Relaxed structures: Pm-3m FeNi3(110) on P3221 SiO2(10-10)

3 cells of FeNi3(110) on 2 of SiO2(10-10), with [1-10] along [1-210]; the film is strained by +2.4% and −1.7% in the plane and −0.4% along its normal. The learned potential PET-MAD placed the film on the substrate, for up to three pairs of terminations. DFT then relaxed up to 6 Å on each side of the interface, with the rest of the substrate held and the rest of the film rigid, and the same atoms of each slab alone.

The interface (15 Fe, 45 Ni, 60 O and 30 Si atoms), relaxed in r2SCAN+rVV10:
150
Lattice="4.874 0 0 0 10.7655 0 0 0 48" pbc="T T F"
O 4.473 4.505 7.244
O 4.473 9.888 7.244
Si 4.843 3.753 8.496
Si 4.843 9.136 8.496
O 4.135 2.419 9.038
O 4.135 7.802 9.038
O 1.075 4.196 9.592
O 1.075 9.578 9.592
O 2.128 1.178 10.182
O 2.128 6.56 10.182
Si 3.595 1.794 10.427
Si 3.595 7.177 10.427
Si 1.16 5.38 10.703
Si 1.16 10.763 10.703
O 4.555 0.599 10.934
O 4.555 5.982 10.934
O 3.562 2.972 11.53
O 3.562 8.355 11.53
O 1.696 4.76 12.087
O 1.696 10.143 12.087
Si 2.619 3.579 12.69
Si 2.619 8.961 12.69
O 1.676 2.396 13.254
O 1.676 7.778 13.254
O 3.544 4.193 13.855
O 3.544 9.575 13.855
O 4.529 1.19 14.423
O 4.529 6.573 14.423
Si 1.132 1.794 14.649
Si 1.132 7.177 14.649
Si 3.569 0 14.949
Si 3.569 5.383 14.949
O 2.092 0.604 15.175
O 2.092 5.987 15.175
O 1.107 2.984 15.743
O 1.107 8.367 15.743
O 4.112 4.779 16.341
O 4.112 10.161 16.341
Si 0.173 3.588 16.91
Si 0.173 8.971 16.91
O 4.112 2.398 17.478
O 4.112 7.781 17.478
O 1.107 4.193 18.076
O 1.107 9.575 18.076
O 2.092 1.19 18.644
O 2.092 6.573 18.644
Si 3.569 1.794 18.87
Si 3.569 7.177 18.87
Si 1.132 0 19.17
Si 1.132 5.383 19.17
O 4.529 0.604 19.396
O 4.529 5.987 19.396
O 3.544 2.984 19.964
O 3.544 8.367 19.964
O 1.675 4.779 20.562
O 1.675 10.161 20.562
Si 2.61 3.588 21.131
Si 2.61 8.971 21.131
O 1.675 2.398 21.699
O 1.675 7.781 21.699
O 3.544 4.193 22.297
O 3.544 9.575 22.297
O 4.529 1.19 22.865
O 4.529 6.573 22.865
Si 1.132 1.794 23.091
Si 1.132 7.177 23.091
Si 3.568 0.001 23.392
Si 3.566 5.389 23.382
O 2.088 0.598 23.609
O 2.088 5.984 23.608
O 1.09 2.986 24.177
O 1.105 8.352 24.216
O 4.131 4.802 24.77
O 4.102 10.147 24.783
Si 0.068 3.515 25.303
Si 0.12 8.932 25.363
O 3.91 2.328 25.686
O 4.015 7.706 25.801
O 0.865 3.925 26.624
O 0.947 9.469 26.649
O 1.903 1.159 26.826
O 2.44 5.861 26.92
Si 3.342 1.834 27.112
Si 3.61 6.926 27.144
Si 1.056 0.014 27.639
O 4.336 0.628 27.686
Si 1.278 5.032 27.736
O 0.042 6.167 27.82
O 3.311 3.053 28.183
O 3.225 7.946 28.347
Ni 1.937 3.776 29.534
Fe 4.284 0.094 29.697
Fe 4.421 3.627 29.67
Ni 2.023 7.283 29.733
Fe 4.504 7.293 29.718
Ni 1.842 0.06 29.769
Ni 0.728 1.899 30.869
Ni 3.146 1.881 30.915
Ni 0.775 5.479 30.875
Ni 3.214 5.475 30.887
Ni 0.724 9.065 30.907
Ni 3.167 9.095 30.972
Ni 4.403 0.108 32.132
Fe 1.968 3.688 32.06
Ni 4.407 3.687 32.108
Fe 1.959 7.271 32.122
Ni 4.41 7.262 32.13
Fe 1.975 0.103 32.162
Ni 0.752 1.907 33.354
Ni 3.191 1.91 33.37
Ni 0.751 5.471 33.359
Ni 3.189 5.474 33.351
Ni 0.751 9.068 33.371
Ni 3.193 9.06 33.387
Ni 1.972 0.102 34.599
Fe 4.411 0.107 34.586
Ni 1.97 3.693 34.576
Fe 4.41 3.69 34.587
Ni 1.971 7.27 34.588
Fe 4.409 7.269 34.589
Ni 0.754 1.894 35.817
Ni 3.191 1.894 35.817
Ni 0.754 5.483 35.817
Ni 3.191 5.483 35.817
Ni 0.754 9.071 35.817
Ni 3.191 9.071 35.817
Fe 1.972 0.1 37.051
Ni 4.409 0.1 37.051
Fe 1.972 3.688 37.051
Ni 4.409 3.688 37.051
Fe 1.972 7.277 37.051
Ni 4.409 7.277 37.051
Ni 0.754 1.894 38.285
Ni 3.191 1.894 38.285
Ni 0.754 5.483 38.285
Ni 3.191 5.483 38.285
Ni 0.754 9.071 38.285
Ni 3.191 9.071 38.285
Ni 1.972 0.1 39.519
Fe 4.409 0.1 39.519
Ni 1.972 3.688 39.519
Fe 4.409 3.688 39.519
Ni 1.972 7.277 39.519
Fe 4.409 7.277 39.519
Ni 0.754 1.894 40.753
Ni 3.191 1.894 40.753
Ni 0.754 5.483 40.753
Ni 3.191 5.483 40.753
Ni 0.754 9.071 40.753
Ni 3.191 9.071 40.753

The strained slab of Pm-3m FeNi3(110) alone (15 Fe and 45 Ni atoms), relaxed in r2SCAN+rVV10:
60
Lattice="4.874 0 0 0 10.7655 0 0 0 25.6" pbc="T T F"
Ni 1.968 0.104 7.401
Fe 4.405 0.104 7.366
Ni 1.968 3.692 7.401
Fe 4.405 3.692 7.366
Ni 1.968 7.281 7.401
Fe 4.405 7.281 7.366
Ni 0.743 1.898 8.445
Ni 3.193 1.898 8.445
Ni 0.743 5.487 8.445
Ni 3.193 5.487 8.445
Ni 0.743 9.075 8.445
Ni 3.193 9.075 8.445
Fe 1.968 0.104 9.736
Ni 4.405 0.104 9.72
Fe 1.968 3.692 9.736
Ni 4.405 3.692 9.72
Fe 1.968 7.281 9.736
Ni 4.405 7.281 9.72
Ni 0.748 1.898 10.957
Ni 3.187 1.898 10.957
Ni 0.748 5.487 10.957
Ni 3.187 5.487 10.957
Ni 0.748 9.075 10.957
Ni 3.187 9.075 10.957
Ni 1.968 0.104 12.189
Fe 4.405 0.104 12.189
Ni 1.968 3.693 12.189
Fe 4.405 3.692 12.189
Ni 1.968 7.281 12.189
Fe 4.405 7.281 12.189
Ni 0.749 1.898 13.417
Ni 3.186 1.898 13.417
Ni 0.749 5.487 13.417
Ni 3.186 5.487 13.417
Ni 0.749 9.075 13.417
Ni 3.186 9.075 13.417
Fe 1.968 0.104 14.651
Ni 4.405 0.104 14.651
Fe 1.968 3.692 14.651
Ni 4.405 3.692 14.651
Fe 1.968 7.281 14.651
Ni 4.405 7.281 14.651
Ni 0.749 1.898 15.885
Ni 3.186 1.898 15.885
Ni 0.749 5.487 15.885
Ni 3.186 5.487 15.885
Ni 0.749 9.075 15.885
Ni 3.186 9.075 15.885
Ni 1.968 0.104 17.119
Fe 4.405 0.104 17.119
Ni 1.968 3.692 17.119
Fe 4.405 3.692 17.119
Ni 1.968 7.281 17.119
Fe 4.405 7.281 17.119
Ni 0.749 1.898 18.353
Ni 3.186 1.898 18.353
Ni 0.749 5.487 18.353
Ni 3.186 5.487 18.353
Ni 0.749 9.075 18.353
Ni 3.186 9.075 18.353

The interface (15 Fe, 45 Ni, 60 O and 30 Si atoms), relaxed in r2SCAN+rVV10:
150
Lattice="4.874 0 0 0 10.7655 0 0 0 46.08" pbc="T T F"
O 0.984 3.945 6.665
O 0.984 9.328 6.665
O 2.753 0.761 6.903
O 2.753 6.143 6.903
Si 1.468 5.165 7.454
Si 1.468 10.547 7.454
Si 3.839 1.584 7.672
Si 3.839 6.967 7.672
O 0.406 1.032 7.761
O 0.406 6.415 7.761
O 3.558 2.802 8.616
O 3.558 8.185 8.616
O 1.97 4.863 9.018
O 1.97 10.246 9.018
Si 2.636 3.586 9.714
Si 2.636 8.969 9.714
O 1.626 2.47 10.289
O 1.626 7.852 10.289
O 3.572 4.16 10.9
O 3.572 9.543 10.9
O 4.532 1.18 11.423
O 4.532 6.563 11.423
Si 1.129 1.802 11.668
Si 1.129 7.185 11.668
Si 3.569 0 11.969
Si 3.569 5.383 11.969
O 2.092 0.604 12.195
O 2.092 5.987 12.195
O 1.107 2.984 12.763
O 1.107 8.367 12.763
O 4.112 4.779 13.361
O 4.112 10.161 13.361
Si 0.173 3.588 13.93
Si 0.173 8.971 13.93
O 4.112 2.398 14.498
O 4.112 7.781 14.498
O 1.107 4.193 15.096
O 1.107 9.575 15.096
O 2.092 1.19 15.664
O 2.092 6.573 15.664
Si 3.569 1.794 15.89
Si 3.569 7.177 15.89
Si 1.132 0 16.19
Si 1.132 5.383 16.19
O 4.529 0.604 16.416
O 4.529 5.987 16.416
O 3.544 2.984 16.984
O 3.544 8.367 16.984
O 1.675 4.779 17.582
O 1.675 10.161 17.582
Si 2.61 3.588 18.15
Si 2.61 8.971 18.15
O 1.675 2.398 18.719
O 1.675 7.781 18.719
O 3.544 4.193 19.317
O 3.544 9.575 19.317
O 4.529 1.19 19.885
O 4.529 6.573 19.885
Si 1.132 1.794 20.111
Si 1.132 7.177 20.111
Si 3.569 0 20.411
Si 3.569 5.383 20.411
O 2.092 0.604 20.637
O 2.092 5.987 20.637
O 1.107 2.984 21.205
O 1.107 8.367 21.205
O 4.08 4.743 21.801
O 4.128 10.179 21.805
Si 0.153 3.565 22.379
Si 0.162 8.964 22.361
O 4.083 7.76 22.849
O 4.139 2.326 22.941
O 1.046 4.223 23.557
O 1.054 9.501 23.59
O 2.081 6.644 24.009
O 2.166 0.989 24.173
Si 3.585 1.735 24.343
Si 3.55 7.254 24.283
Si 1.127 5.475 24.584
Si 1.115 10.659 24.711
O 4.569 0.604 24.943
O 4.534 6.099 24.87
O 3.417 3.008 25.322
O 3.562 8.536 25.29
O 1.783 4.963 25.972
O 1.502 9.938 26.154
Si 2.36 3.51 26.448
O 1.073 2.518 26.554
Si 2.768 8.898 26.685
O 2.118 7.422 27.055
Fe 0.9 10.295 28.223
Ni 3.367 6.525 28.308
Fe 0.891 6.589 28.285
Fe 0.852 2.836 28.354
Ni 3.343 2.958 28.42
Ni 3.391 10.231 28.393
Ni 4.609 8.402 29.437
Ni 2.137 4.76 29.481
Ni 4.588 4.804 29.485
Ni 2.172 8.425 29.529
Ni 2.152 1.172 29.569
Ni 4.58 1.187 29.572
Ni 0.946 6.591 30.707
Fe 3.389 6.589 30.709
Ni 0.936 10.164 30.726
Ni 0.932 3.004 30.774
Fe 3.373 3.015 30.8
Fe 3.377 10.159 30.807
Ni 2.159 1.204 32.008
Ni 4.6 1.202 32.011
Ni 2.161 4.815 31.981
Ni 4.602 4.81 31.988
Ni 2.16 8.369 31.988
Ni 4.604 8.37 31.973
Fe 0.947 3.009 33.22
Ni 3.384 3.012 33.226
Fe 0.945 6.592 33.212
Ni 3.387 6.592 33.211
Fe 0.946 10.169 33.21
Ni 3.386 10.167 33.231
Ni 2.166 1.208 34.448
Ni 4.603 1.208 34.448
Ni 2.166 4.796 34.448
Ni 4.603 4.796 34.448
Ni 2.166 8.385 34.448
Ni 4.603 8.385 34.448
Ni 0.947 3.002 35.682
Fe 3.384 3.002 35.682
Ni 0.947 6.591 35.682
Fe 3.384 6.591 35.682
Ni 0.947 10.179 35.682
Fe 3.384 10.179 35.682
Ni 2.166 1.208 36.916
Ni 4.603 1.208 36.916
Ni 2.166 4.796 36.916
Ni 4.603 4.796 36.916
Ni 2.166 8.385 36.916
Ni 4.603 8.385 36.916
Fe 0.947 3.002 38.15
Ni 3.384 3.002 38.15
Fe 0.947 6.591 38.15
Ni 3.384 6.591 38.15
Fe 0.947 10.179 38.15
Ni 3.384 10.179 38.15
Ni 2.166 1.208 39.384
Ni 4.603 1.208 39.384
Ni 2.166 4.796 39.384
Ni 4.603 4.796 39.384
Ni 2.166 8.385 39.384
Ni 4.603 8.385 39.384

The interface (15 Fe, 45 Ni, 60 O and 30 Si atoms), relaxed in r2SCAN+rVV10:
150
Lattice="4.874 0 0 0 10.7655 0 0 0 48" pbc="T T F"
O 4.473 4.505 7.283
O 4.473 9.888 7.283
Si 4.843 3.753 8.534
Si 4.843 9.136 8.534
O 4.135 2.419 9.076
O 4.135 7.802 9.076
O 1.075 4.196 9.63
O 1.075 9.578 9.63
O 2.128 1.178 10.22
O 2.128 6.56 10.22
Si 3.595 1.794 10.466
Si 3.595 7.177 10.466
Si 1.16 5.38 10.742
Si 1.16 10.763 10.742
O 4.555 0.599 10.972
O 4.555 5.982 10.972
O 3.562 2.972 11.568
O 3.562 8.355 11.568
O 1.696 4.76 12.125
O 1.696 10.143 12.125
Si 2.619 3.579 12.728
Si 2.619 8.961 12.728
O 1.676 2.396 13.293
O 1.676 7.778 13.293
O 3.544 4.193 13.893
O 3.544 9.575 13.893
O 4.529 1.19 14.461
O 4.529 6.573 14.461
Si 1.132 1.794 14.687
Si 1.132 7.177 14.687
Si 3.569 0 14.987
Si 3.569 5.383 14.987
O 2.092 0.604 15.213
O 2.092 5.987 15.213
O 1.107 2.984 15.782
O 1.107 8.367 15.782
O 4.112 4.779 16.38
O 4.112 10.161 16.38
Si 0.173 3.588 16.948
Si 0.173 8.971 16.948
O 4.112 2.398 17.516
O 4.112 7.781 17.516
O 1.107 4.193 18.114
O 1.107 9.575 18.114
O 2.092 1.19 18.682
O 2.092 6.573 18.682
Si 3.569 1.794 18.908
Si 3.569 7.177 18.908
Si 1.132 0 19.208
Si 1.132 5.383 19.208
O 4.529 0.604 19.434
O 4.529 5.987 19.434
O 3.544 2.984 20.003
O 3.544 8.367 20.003
O 1.675 4.779 20.601
O 1.675 10.161 20.601
Si 2.61 3.588 21.169
Si 2.61 8.971 21.169
O 1.675 2.398 21.737
O 1.675 7.781 21.737
O 3.544 4.193 22.335
O 3.544 9.575 22.335
O 4.529 1.19 22.904
O 4.529 6.573 22.904
Si 1.132 1.794 23.129
Si 1.132 7.177 23.129
Si 3.567 0.001 23.428
Si 3.567 5.389 23.42
O 2.087 0.598 23.646
O 2.089 5.983 23.647
O 1.084 2.978 24.226
O 1.104 8.352 24.255
O 4.135 4.803 24.808
O 4.093 10.14 24.821
Si 0.048 3.503 25.342
Si 0.098 8.912 25.393
O 3.872 2.322 25.7
O 3.999 7.667 25.796
O 0.825 3.892 26.686
O 0.904 9.444 26.698
O 1.868 1.145 26.854
O 2.434 5.804 26.946
Si 3.307 1.83 27.131
Si 3.589 6.894 27.144
Si 0.999 0.008 27.656
O 4.302 0.627 27.692
Si 1.249 5.019 27.77
O 0.029 6.166 27.84
O 3.286 3.057 28.19
O 3.174 7.954 28.298
Ni 2.041 3.764 29.55
Ni 4.436 3.65 29.627
Ni 4.517 7.362 29.622
Ni 1.943 0.077 29.714
Ni 4.386 0.163 29.665
Ni 2.08 7.391 29.731
Fe 0.79 1.925 30.797
Fe 0.84 5.495 30.784
Fe 0.814 9.133 30.836
Ni 3.201 1.924 30.892
Ni 3.269 5.521 30.876
Ni 3.264 9.128 30.932
Ni 2.021 3.731 32.049
Ni 2.036 0.144 32.14
Ni 4.473 0.148 32.087
Ni 4.474 3.734 32.064
Ni 2.021 7.307 32.1
Ni 4.49 7.294 32.062
Ni 0.814 1.943 33.307
Fe 3.248 1.946 33.3
Ni 0.813 5.517 33.3
Fe 3.251 5.519 33.291
Ni 0.812 9.111 33.32
Fe 3.252 9.104 33.312
Ni 4.47 0.146 34.542
Ni 2.031 3.734 34.53
Ni 4.469 3.732 34.535
Ni 2.031 7.311 34.544
Ni 4.468 7.312 34.531
Ni 2.029 0.144 34.559
Fe 0.813 1.936 35.764
Ni 3.25 1.936 35.764
Fe 0.813 5.524 35.764
Ni 3.25 5.524 35.764
Fe 0.813 9.113 35.764
Ni 3.25 9.113 35.764
Ni 2.032 0.142 36.998
Ni 4.469 0.142 36.998
Ni 2.032 3.73 36.998
Ni 4.469 3.73 36.998
Ni 2.032 7.319 36.998
Ni 4.469 7.319 36.998
Ni 0.813 1.936 38.232
Fe 3.25 1.936 38.232
Ni 0.813 5.524 38.232
Fe 3.25 5.524 38.232
Ni 0.813 9.113 38.232
Fe 3.25 9.113 38.232
Ni 2.032 0.142 39.466
Ni 4.469 0.142 39.466
Ni 2.032 3.73 39.466
Ni 4.469 3.73 39.466
Ni 2.032 7.319 39.466
Ni 4.469 7.319 39.466
Fe 0.813 1.936 40.7
Ni 3.25 1.936 40.7
Fe 0.813 5.524 40.7
Ni 3.25 5.524 40.7
Fe 0.813 9.113 40.7
Ni 3.25 9.113 40.7

The strained slab of Pm-3m FeNi3(110) alone (15 Fe and 45 Ni atoms), relaxed in r2SCAN+rVV10:
60
Lattice="4.874 0 0 0 10.7655 0 0 0 25.6" pbc="T T F"
Ni 2.024 0.144 7.36
Ni 4.476 0.144 7.36
Ni 2.024 3.732 7.36
Ni 4.476 3.732 7.36
Ni 2.024 7.321 7.36
Ni 4.476 7.321 7.36
Fe 0.813 1.938 8.449
Fe 0.813 5.527 8.449
Fe 0.813 9.115 8.449
Ni 3.25 1.938 8.486
Ni 3.25 5.527 8.486
Ni 3.25 9.115 8.486
Ni 2.03 0.144 9.736
Ni 4.47 0.144 9.736
Ni 2.03 3.732 9.736
Ni 4.47 3.732 9.736
Ni 2.03 7.321 9.736
Ni 4.47 7.321 9.736
Fe 3.25 1.938 10.946
Fe 3.25 5.527 10.946
Fe 3.25 9.115 10.946
Ni 0.813 1.938 10.96
Ni 0.813 5.527 10.96
Ni 0.813 9.115 10.96
Ni 2.033 0.144 12.185
Ni 4.467 0.144 12.185
Ni 2.033 3.732 12.185
Ni 4.467 3.732 12.185
Ni 2.033 7.321 12.185
Ni 4.467 7.321 12.185
Fe 0.813 1.938 13.417
Ni 3.25 1.938 13.417
Fe 0.813 5.527 13.417
Ni 3.25 5.527 13.417
Fe 0.813 9.115 13.417
Ni 3.25 9.115 13.417
Ni 2.032 0.144 14.651
Ni 4.469 0.144 14.651
Ni 2.032 3.732 14.651
Ni 4.469 3.732 14.651
Ni 2.032 7.321 14.651
Ni 4.469 7.321 14.651
Ni 0.813 1.938 15.885
Fe 3.25 1.938 15.885
Ni 0.813 5.527 15.885
Fe 3.25 5.527 15.885
Ni 0.813 9.115 15.885
Fe 3.25 9.115 15.885
Ni 2.032 0.144 17.119
Ni 4.469 0.144 17.119
Ni 2.032 3.732 17.119
Ni 4.469 3.732 17.119
Ni 2.032 7.321 17.119
Ni 4.469 7.321 17.119
Fe 0.813 1.938 18.353
Ni 3.25 1.938 18.353
Fe 0.813 5.527 18.353
Ni 3.25 5.527 18.353
Fe 0.813 9.115 18.353
Ni 3.25 9.115 18.353
